Relaxed crystal structures

HgCdAsBr (Pmma), relaxed in r2SCAN+D4:
{"group": "Pmma", "cell": {"a": 10.938, "b": 4.721, "c": 9.584}, "sites": [["Hg", "2a", 0, 0, 0], ["Hg", "2e", 0.25, 0, 0.267], ["Cd", "4j", 0.0748, 0.5, 0.7142], ["As", "4i", 0.0217, 0, 0.2614], ["Br", "2f", 0.25, 0.5, 0.513], ["Br", "2f", 0.25, 0.5, 0.9284]]}

Hg2NBr (P63/mmc), relaxed in r2SCAN+D4:
{"group": "P6_3/mmc", "cell": {"a": 6.649, "c": 11.274}, "sites": [["Hg", "6g", 0.5, 0, 0], ["Hg", "2c", "1/3", "2/3", 0.25], ["N", "4f", "1/3", "2/3", 0.0692], ["Br", "2a", 0, 0, 0], ["Br", "2d", "1/3", "2/3", 0.75]]}

Hg2OBr (C2/c), relaxed in r2SCAN+D4:
{"group": "C2/c", "cell": {"a": 12.204, "b": 5.949, "c": 9.852, "beta": 105.76}, "sites": [["Hg", "4e", 0, 0.9117, 0.25], ["Hg", "8f", 0.0408, 0.3135, 0.3935], ["Hg", "4c", 0.25, 0.25, 0], ["O", "8f", 0.0795, 0.6835, 0.4399], ["Br", "8f", 0.1929, 0.2162, 0.6465]]}

Hg4O2BrF (Cc), relaxed in r2SCAN+D4:
{"group": "Cc", "cell": {"a": 11.88, "b": 5.921, "c": 9.402, "beta": 103.5}, "sites": [["Hg", "4a", 0, 0.9014, 0.25], ["Hg", "4a", 0.0604, 0.2982, 0.3869], ["Hg", "4a", 0.9598, 0.2972, 0.095], ["Hg", "4a", 0.261, 0.2634, -0.0052], ["O", "4a", 0.0895, 0.6633, 0.4332], ["O", "4a", 0.9301, 0.6758, 0.0579], ["Br", "4a", 0.2179, 0.2133, 0.6442], ["F", "4a", 0.8505, 0.1787, 0.8795]]}

Hg9O6Br2 (P-1), relaxed in r2SCAN+D4:
{"group": "P-1", "cell": {"a": 6.622, "b": 6.058, "c": 9.369, "alpha": 86.69, "beta": 65.64, "gamma": 90.13}, "sites": [["Hg", "2i", 0.0444, 0.888, 0.2418], ["Hg", "2i", 0.1182, 0.2762, 0.3705], ["Hg", "2i", 0.9757, 0.3008, 0.1419], ["Hg", "2i", 0.5381, 0.6598, 0.245], ["Hg", "1f", 0.5, 0, 0.5], ["O", "2i", 0.2038, 0.6539, 0.3546], ["O", "2i", 0.8746, 0.6593, 0.1297], ["O", "2i", 0.2827, 0.2368, 0.5268], ["Br", "2i", 0.3946, 0.8088, 0.9124]]}

Hg6O3Br (P-1), relaxed in r2SCAN+D4:
{"group": "P-1", "cell": {"a": 9.111, "b": 6.001, "c": 9.26, "alpha": 87.73, "beta": 69.71, "gamma": 97.31}, "sites": [["Hg", "2i", 0.0046, 0.8845, 0.2531], ["Hg", "2i", 0.0507, 0.2831, 0.3787], ["Hg", "2i", 0.9449, 0.2776, 0.141], ["Hg", "2i", 0.3613, 0.6517, 0.2987], ["Hg", "2i", 0.6584, 0.6352, 0.1932], ["Hg", "2i", 0.39, 0.1074, 0.493], ["O", "2i", 0.1206, 0.6727, 0.3687], ["O", "2i", 0.9047, 0.6403, 0.12], ["O", "2i", 0.2158, 0.2931, 0.5048], ["Br", "2i", 0.3105, 0.8437, 0.9512]]}

Hg9O6Br2 (P-1), relaxed in r2SCAN+D4:
{"group": "P-1", "cell": {"a": 7.06, "b": 6.161, "c": 9.143, "alpha": 92.18, "beta": 108.8, "gamma": 62.79}, "sites": [["Hg", "2i", -0.0236, 0.9276, 0.2517], ["Hg", "2i", 0.129, 0.2322, 0.4322], ["Hg", "2i", 0.9007, 0.3722, 0.1228], ["Hg", "2i", 0.4287, 0.114, 0.1585], ["Hg", "1h", 0.5, 0.5, 0.5], ["O", "2i", 0.1655, 0.5808, 0.4331], ["O", "2i", 0.1629, 0.256, 0.9514], ["O", "2i", 0.3179, -0.0362, 0.6379], ["Br", "2i", 0.4047, 0.6419, 0.1549]]}

Hg9O6Br2 (P1), relaxed in r2SCAN+D4:
{"group": "P1", "cell": {"a": 6.778, "b": 6.023, "c": 9.401, "alpha": 86.6, "beta": 101.98, "gamma": 64.69}, "sites": [["Hg", "1a", 0, 0.912, 0.25], ["Hg", "1a", -0.0259, 0.1386, 0.7625], ["Hg", "1a", 0.0948, 0.2287, 0.4158], ["Hg", "1a", 0.9029, 0.3681, 0.1102], ["Hg", "1a", 0.9184, 0.7468, 0.6026], ["Hg", "1a", 0.0838, 0.6672, 0.8935], ["Hg", "1a", 0.4839, 0.4982, 0.4873], ["Hg", "1a", 0.5113, 0.0436, 0.0032], ["Hg", "1a", 0.5035, 0.7229, 0.7602], ["O", "1a", 0.1489, 0.5843, 0.4383], ["O", "1a", 0.8417, 0.7776, 0.0612], ["O", "1a", 0.8106, 0.4303, 0.5522], ["O", "1a", 0.1775, 0.2686, 0.9529], ["O", "1a", 0.2815, 0.0644, 0.6511], ["O", "1a", 0.706, 0.3829, 0.8799], ["Br", "1a", 0.4037, 0.6194, 0.1375], ["Br", "1a", 0.5809, 1.0131, 0.3623]]}

Hg4O2BrF (C2), relaxed in r2SCAN+D4:
{"group": "C2", "cell": {"a": 11.876, "b": 5.946, "c": 9.327, "beta": 102.57}, "sites": [["Hg", "2a", 0, 0.905, 0], ["Hg", "4c", 0.0431, 0.3042, 0.1489], ["Hg", "2b", 0, 0.1005, 0.5], ["Hg", "4c", 0.0625, 0.7044, 0.6388], ["Hg", "4c", 0.2395, 0.7608, 0.2689], ["O", "4c", 0.0721, 0.6749, 0.1971], ["O", "4c", 0.0907, 0.3354, 0.6758], ["F", "4c", 0.1535, 0.1796, 0.3623], ["Br", "4c", 0.2075, 0.7911, 0.8919]]}

Hg3PtO2Br2 (C2/c), relaxed in r2SCAN+D4:
{"group": "C2/c", "cell": {"a": 11.762, "b": 6.064, "c": 10.151, "beta": 116.16}, "sites": [["Hg", "4e", 0, 0.9024, 0.25], ["Hg", "8f", 0.0029, 0.2945, 0.3861], ["Pt", "4c", 0.25, 0.25, 0], ["O", "8f", 0.0667, 0.6598, 0.4427], ["Br", "8f", 0.2288, 0.0561, 0.6411]]}

Hg4O2BrF (P-1), relaxed in r2SCAN+D4:
{"group": "P-1", "cell": {"a": 6.669, "b": 5.882, "c": 9.481, "alpha": 90.47, "beta": 102.59, "gamma": 62.19}, "sites": [["Hg", "2i", -0.0256, 0.9147, 0.266], ["Hg", "2i", 0.1194, 0.2407, 0.3954], ["Hg", "2i", 0.914, 0.3364, 0.1046], ["Hg", "1h", 0.5, 0.5, 0.5], ["Hg", "1d", 0.5, 0, 0], ["O", "2i", 0.1592, 0.585, 0.4478], ["O", "2i", 0.8441, 0.7534, 0.0708], ["F", "2i", 0.3398, 0.0077, 0.6097], ["Br", "2i", 0.4023, 0.5749, 0.1584]]}

Hg4O2BrF (C2), relaxed in r2SCAN+D4:
{"group": "C2", "cell": {"a": 16.212, "b": 6.6, "c": 6.944, "beta": 96.95}, "sites": [["Hg", "4c", 0.173, 0.0381, 0.0918], ["Hg", "4c", 0.1672, 0, 0.5823], ["Hg", "4c", 0.0285, 0.3393, 0.7521], ["Hg", "4c", 0.0968, 0.5818, 0.294], ["O", "4c", 0.1384, 0.1634, 0.8131], ["O", "4c", 0.1763, 0.8407, 0.3359], ["Br", "4c", 0.153, 0.6424, 0.8933], ["F", "4c", 0.1935, 0.3023, 0.3332]]}

Hg2OBr (C2/c), relaxed in r2SCAN+D4:
{"group": "C2/c", "cell": {"a": 16.123, "b": 7.113, "c": 7.024, "beta": 94.54}, "sites": [["Hg", "8f", 0.0581, 0.1078, 0.4459], ["Hg", "8f", 0.1358, 0.4721, 0.1005], ["O", "8f", 0.1252, 0.3567, 0.3637], ["Br", "8f", 0.1774, 0.1521, 0.8058]]}

Hg4O2BrF (Pc), relaxed in r2SCAN+D4:
{"group": "Pc", "cell": {"a": 6.705, "b": 5.954, "c": 9.324, "beta": 61.47}, "sites": [["Hg", "2a", 0, 0.8948, 0.25], ["Hg", "2a", 0.105, 0.2927, 0.3364], ["Hg", "2a", 0.9318, 0.2864, 0.1276], ["Hg", "2a", 0.5257, 0.6788, 0.2308], ["O", "2a", 0.1838, 0.6574, 0.3393], ["O", "2a", 0.8675, 0.666, 0.1252], ["Br", "2a", 0.434, 0.1776, 0.4173], ["F", "2a", 0.7162, 0.7425, 0.5067]]}
